Relaxed surfaces of ZrNi2Si2 (I4/mmm)

Miller indices refer to the conventional cell with roughly a = 3.8 Å, c = 9.7 Å. A slab's termination, or an adsorbate's site, needn't be the most stable one. Unless it was free, the lattice is the bulk crystal's, which may come from another functional.

A (001) slab (4 Ni, 4 Si and 2 Zr atoms), relaxed in RPBE with the first 5 atoms held:
10
Lattice="3.7976 0 0 0 3.7976 0 0 0 23.615" pbc="T T F"
Zr 0 0 6.69
Si 1.899 1.899 7.209
Ni 1.899 0 8.697
Ni 0 1.899 8.697
Si 0 0 9.971
Zr 1.899 1.899 11.069
Si 0 0 12.3
Ni 1.899 0 13.571
Ni 0 1.899 13.571
Si 1.899 1.899 14.795

A (001) slab (4 Ni, 4 Si and 2 Zr atoms), relaxed in RPBE with the first 5 atoms held:
10
Lattice="3.7976 0 0 0 3.7976 0 0 0 23.615" pbc="T T F"
Si 1.899 1.899 6.291
Ni 1.899 0 7.514
Ni 0 1.899 7.514
Si 0 0 8.799
Zr 1.899 1.899 9.971
Si 0 0 11.11
Ni 1.899 0 12.392
Ni 0 1.899 12.392
Si 1.899 1.899 13.883
Zr 0 0 14.401

A (001) slab with H added as an adsorbate (1 H, 16 Ni, 16 Si and 8 Zr atoms), relaxed in RPBE with the first 20 atoms held:
41
Lattice="7.5951 0 0 0 7.5951 0 0 0 23.615" pbc="T T F"
Zr 0 0 6.69
Zr 3.798 0 6.69
Zr 0 3.798 6.69
Zr 3.798 3.798 6.69
Si 1.899 1.899 7.209
Si 5.696 1.899 7.209
Si 1.899 5.696 7.209
Si 5.696 5.696 7.209
Ni 1.899 0 8.697
Ni 5.696 0 8.697
Ni 0 1.899 8.697
Ni 3.798 1.899 8.697
Ni 1.899 3.798 8.697
Ni 5.696 3.798 8.697
Ni 0 5.696 8.697
Ni 3.798 5.696 8.697
Si 0 0 9.971
Si 3.798 0 9.971
Si 0 3.798 9.971
Si 3.798 3.798 9.971
Zr 1.899 1.899 11.053
Zr 5.696 1.899 11.094
Zr 1.899 5.696 11.094
Zr 5.696 5.696 11.054
Si 0.013 0.013 12.304
Si 3.785 0.013 12.304
Si 0.013 3.785 12.304
Si 3.785 3.785 12.304
Ni 1.899 0.038 13.612
Ni 0.038 1.899 13.612
Ni 3.759 1.899 13.612
Ni 1.899 3.759 13.612
Ni 5.696 3.808 13.553
Ni 3.808 5.696 13.553
Ni 7.584 5.696 13.553
Ni 5.696 7.584 13.553
Si 5.696 1.899 14.741
Si 1.899 5.696 14.741
Si 5.696 5.696 14.785
Si 1.899 1.899 14.981
H 1.899 1.899 16.488

A (001) slab with H added as an adsorbate (1 H, 16 Ni, 16 Si and 8 Zr atoms), relaxed in RPBE with the first 20 atoms held:
41
Lattice="7.5951 0 0 0 7.5951 0 0 0 23.615" pbc="T T F"
Si 1.899 1.899 6.291
Si 5.696 1.899 6.291
Si 1.899 5.696 6.291
Si 5.696 5.696 6.291
Ni 1.899 0 7.514
Ni 5.696 0 7.514
Ni 0 1.899 7.514
Ni 3.798 1.899 7.514
Ni 1.899 3.798 7.514
Ni 5.696 3.798 7.514
Ni 0 5.696 7.514
Ni 3.798 5.696 7.514
Si 0 0 8.799
Si 3.798 0 8.799
Si 0 3.798 8.799
Si 3.798 3.798 8.799
Zr 1.899 1.899 9.971
Zr 5.696 1.899 9.971
Zr 1.899 5.696 9.971
Zr 5.696 5.696 9.971
Si 0 0.033 11.119
Si 3.798 0.04 11.112
Si 0 3.764 11.119
Si 3.798 3.757 11.112
Ni 0 5.696 12.333
Ni 3.798 5.696 12.262
Ni 1.895 0.069 12.394
Ni 5.7 0.069 12.394
Ni 1.895 3.729 12.394
Ni 5.7 3.729 12.394
Ni 0 1.899 12.477
Ni 3.798 1.899 12.477
Si 1.952 5.696 13.698
Si 5.643 5.696 13.698
Si 1.842 1.899 13.997
Si 5.753 1.899 13.997
Zr 3.798 3.82 14.385
Zr 3.798 7.573 14.385
Zr 0 3.991 14.534
Zr 0 7.402 14.534
H 0 5.696 15.801
